Relaxed structures: Pnma CaSnO3(010) on I41/a SrZnF4(001)

1 cell of CaSnO3(010) on 1 of SrZnF4(001), with [100] along [100]; the film is strained by −1.5% and −4.5% in the plane and +2.6% along its normal. The learned potential PET-MAD placed the film on the substrate, for up to three pairs of terminations. DFT then relaxed up to 6 Å on each side of the interface, with the rest of the substrate held and the rest of the film rigid, and the same atoms of each slab alone.

The interface (10 Ca, 28 F, 30 O, 10 Sn, 7 Sr and 7 Zn atoms), relaxed in r2SCAN+rVV10:
92
Lattice="5.4266 0 0 0 5.4266 0 0 0 53.76" pbc="T T F"
F 4.369 1.279 7.395
F 1.059 4.148 7.396
Zn 5.425 0 8.293
Sr 2.713 2.712 8.349
F 1.378 0.928 9.293
F 4.059 4.487 9.301
F 4.037 1.826 10.262
F 1.401 3.589 10.267
Zn 0 2.714 11.238
Sr 2.713 5.425 11.223
F 0.899 1.335 12.224
F 4.529 4.092 12.225
F 3.623 1.348 13.125
F 1.803 4.079 13.125
Sr 0 0 14.127
Zn 2.713 2.713 14.127
F 1.348 1.803 15.13
F 4.079 3.623 15.13
F 4.079 0.91 16.012
F 1.348 4.517 16.012
Zn 2.713 0 17.015
Sr 0 2.713 17.015
F 1.803 1.366 18.017
F 3.623 4.061 18.017
F 4.517 1.366 18.9
F 0.91 4.061 18.9
Zn 0 0 19.902
Sr 2.713 2.713 19.902
F 1.366 0.91 20.905
F 4.061 4.517 20.905
F 4.143 1.796 21.686
F 1.363 3.619 21.886
Sr 2.764 0.039 22.761
Zn 5.371 2.699 22.857
F 1.064 1.405 23.759
F 4.628 4.224 23.86
F 3.894 1.722 24.334
F 2.031 4.199 24.852
Sr 0.128 0.183 25.592
Zn 3.222 2.976 25.729
F 5.401 2.574 26.239
F 2.493 1.149 26.33
O 3.648 4.08 27.416
O 0.852 4.795 27.848
Sn 2.602 0.273 28.205
Sn 5.331 3.075 28.229
O 4.151 1.454 28.651
O 1.439 1.906 28.756
Ca 0.144 0.405 30.156
Ca 2.838 2.88 30.237
O 5.066 3.593 30.212
O 2.442 5.137 30.198
O 4.219 1.344 31.772
O 1.501 1.933 31.802
Sn 2.578 0.272 32.219
Sn 5.28 3.003 32.222
O 3.636 4.049 32.683
O 0.927 4.65 32.659
Ca 5.017 0.208 34.235
O 2.745 0.813 34.236
O 0.022 2.459 34.236
Ca 2.301 3.057 34.236
O 3.627 4.041 35.823
O 0.915 4.656 35.821
Sn 2.571 0.28 36.258
Sn 5.283 2.994 36.259
O 4.225 1.331 36.697
O 1.512 1.944 36.693
Ca 0.126 0.352 38.28
Ca 2.838 2.929 38.28
O 5.116 3.528 38.281
O 2.396 5.172 38.28
O 4.227 1.328 39.866
O 1.512 1.942 39.865
Sn 2.571 0.279 40.304
Sn 5.284 2.992 40.303
O 3.628 4.042 40.738
O 0.916 4.655 40.743
Ca 5.018 0.227 42.32
O 2.739 0.798 42.316
O 0.023 2.476 42.317
Ca 2.303 3.047 42.321
O 3.582 3.997 43.954
O 0.868 4.701 43.955
Sn 2.574 0.298 44.339
Sn 5.286 2.973 44.339
O 4.301 1.253 44.695
O 1.589 2.02 44.693
Ca 0.128 0.151 46.215
Ca 2.84 3.119 46.219
O 5.117 3.381 46.357
O 2.405 5.318 46.358

The strained slab of Pnma CaSnO3(010) alone (10 Ca, 30 O and 10 Sn atoms), relaxed in r2SCAN+rVV10:
50
Lattice="5.4266 0 0 0 5.4266 0 0 0 32" pbc="T T F"
O 3.562 3.942 6.712
O 0.851 4.757 6.711
Sn 2.593 0.182 7.179
Sn 5.306 3.092 7.179
O 4.136 1.416 7.524
O 1.423 1.859 7.525
Ca 0.112 0.393 9.079
Ca 2.825 2.882 9.08
O 5.108 3.55 9.163
O 2.395 5.152 9.163
O 4.208 1.341 10.695
O 1.495 1.935 10.698
Sn 2.563 0.28 11.168
Sn 5.275 2.996 11.168
O 3.634 4.056 11.62
O 0.921 4.647 11.619
Ca 5.012 0.212 13.178
O 2.74 0.817 13.179
O 0.018 2.463 13.178
Ca 2.296 3.06 13.179
O 3.622 4.045 14.766
O 0.91 4.66 14.763
Sn 2.566 0.284 15.2
Sn 5.278 2.998 15.202
O 4.22 1.335 15.64
O 1.507 1.948 15.636
Ca 0.121 0.356 17.223
Ca 2.833 2.933 17.223
O 5.111 3.532 17.224
O 2.391 5.176 17.223
O 4.222 1.332 18.808
O 1.507 1.946 18.808
Sn 2.567 0.283 19.246
Sn 5.279 2.996 19.246
O 3.623 4.045 19.68
O 0.911 4.659 19.685
Ca 5.013 0.231 21.262
O 2.734 0.802 21.259
O 0.018 2.48 21.26
Ca 2.297 3.051 21.263
O 3.577 4.001 22.897
O 0.863 4.705 22.898
Sn 2.569 0.302 23.281
Sn 5.281 2.977 23.282
O 4.296 1.257 23.637
O 1.584 2.024 23.636
Ca 0.122 0.155 25.158
Ca 2.835 3.123 25.162
O 5.112 3.385 25.3
O 2.4 5.322 25.3

The interface (10 Ca, 28 F, 30 O, 10 Sn, 7 Sr and 7 Zn atoms), relaxed in r2SCAN+rVV10:
92
Lattice="5.4266 0 0 0 5.4266 0 0 0 53.76" pbc="T T F"
F 4.369 1.279 7.246
F 1.059 4.148 7.248
Zn 5.425 0 8.145
Sr 2.713 2.712 8.2
F 1.378 0.928 9.144
F 4.059 4.487 9.152
F 4.037 1.826 10.113
F 1.401 3.589 10.118
Zn 0 2.714 11.089
Sr 2.713 5.425 11.075
F 0.899 1.335 12.075
F 4.529 4.092 12.077
F 3.623 1.348 12.976
F 1.803 4.079 12.976
Sr 0 0 13.979
Zn 2.713 2.713 13.979
F 1.348 1.803 14.981
F 4.079 3.623 14.981
F 4.079 0.91 15.864
F 1.348 4.517 15.864
Zn 2.713 0 16.866
Sr 0 2.713 16.866
F 1.803 1.366 17.869
F 3.623 4.061 17.869
F 4.517 1.366 18.751
F 0.91 4.061 18.751
Zn 0 0 19.754
Sr 2.713 2.713 19.754
F 1.366 0.91 20.756
F 4.061 4.517 20.756
F 4.024 1.791 21.652
F 1.444 3.619 21.672
Zn 0.005 2.71 22.541
Sr 2.716 0.012 22.707
F 4.676 4.201 23.463
F 0.848 1.343 23.573
F 3.48 1.251 24.75
F 2.079 4.159 24.882
Sr 0.015 5.419 25.416
Zn 2.873 2.763 25.966
F 4.837 3.06 25.991
F 1.602 1.344 26.571
O 2.536 3.416 27.869
O 5.136 5.205 27.918
Ca 0.263 2.918 28.01
Ca 2.869 0.182 28.056
O 4.324 1.923 29.528
O 1.608 1.263 29.567
Sn 5.345 0.223 29.907
Sn 2.66 2.938 29.928
O 0.967 3.961 30.301
O 3.664 4.632 30.36
O 0.092 0.742 31.939
O 2.815 2.421 31.948
Ca 5.093 2.998 31.936
Ca 2.364 0.179 31.95
O 0.982 3.99 33.521
O 3.697 4.605 33.518
Sn 5.353 0.229 33.955
Sn 2.639 2.943 33.957
O 1.581 1.28 34.395
O 4.295 1.893 34.391
Ca 2.908 0.301 35.978
Ca 0.194 2.878 35.978
O 2.472 3.477 35.979
O 5.178 5.121 35.978
O 1.583 1.277 37.563
O 4.295 1.891 37.563
Sn 5.354 0.228 38.001
Sn 2.64 2.941 38.001
O 0.984 3.99 38.435
O 3.699 4.604 38.44
Ca 2.373 0.157 40.023
O 0.101 0.762 40.024
O 2.805 2.408 40.023
Ca 5.083 3.006 40.024
O 0.982 3.99 41.611
O 3.697 4.605 41.608
Sn 5.351 0.228 42.04
Sn 2.637 2.942 42.041
O 1.579 1.279 42.502
O 4.293 1.892 42.496
O 2.47 3.491 44.047
O 5.183 5.104 44.048
Ca 2.901 0.33 44.122
Ca 0.188 2.839 44.121
O 1.508 1.352 45.683
O 4.219 1.812 45.678
Sn 5.382 0.132 46.037
Sn 2.669 3.036 46.037
O 0.916 3.878 46.499
O 3.633 4.713 46.507

The strained slab of Pnma CaSnO3(010) alone (10 Ca, 30 O and 10 Sn atoms), relaxed in r2SCAN+rVV10:
50
Lattice="5.4266 0 0 0 5.4266 0 0 0 32" pbc="T T F"
O 2.47 3.339 6.701
O 5.183 5.261 6.701
Ca 2.916 0.104 6.848
Ca 0.203 3.07 6.848
O 1.659 1.208 8.36
O 4.372 1.967 8.361
Sn 5.361 0.25 8.713
Sn 2.647 2.924 8.713
O 0.947 3.953 9.102
O 3.66 4.648 9.102
Ca 2.374 0.173 10.733
O 0.099 0.747 10.738
O 2.811 2.428 10.738
Ca 5.086 3.001 10.734
O 0.985 3.993 12.316
O 3.7 4.607 12.314
Sn 5.355 0.231 12.751
Sn 2.641 2.945 12.752
O 1.583 1.282 13.191
O 4.297 1.895 13.186
Ca 2.911 0.303 14.773
Ca 0.197 2.88 14.773
O 2.474 3.479 14.775
O 5.181 5.123 14.773
O 1.585 1.279 16.359
O 4.297 1.893 16.359
Sn 5.356 0.23 16.797
Sn 2.642 2.943 16.796
O 0.986 3.993 17.231
O 3.701 4.606 17.236
Ca 2.376 0.159 18.818
O 0.103 0.764 18.82
O 2.807 2.41 18.819
Ca 5.086 3.007 18.819
O 0.985 3.993 20.407
O 3.7 4.607 20.404
Sn 5.353 0.23 20.836
Sn 2.639 2.944 20.836
O 1.581 1.281 21.297
O 4.295 1.894 21.292
O 2.473 3.493 22.843
O 5.185 5.106 22.844
Ca 2.903 0.332 22.917
Ca 0.19 2.841 22.916
O 1.511 1.354 24.478
O 4.221 1.814 24.474
Sn 5.384 0.134 24.833
Sn 2.672 3.038 24.832
O 0.918 3.88 25.295
O 3.635 4.715 25.302
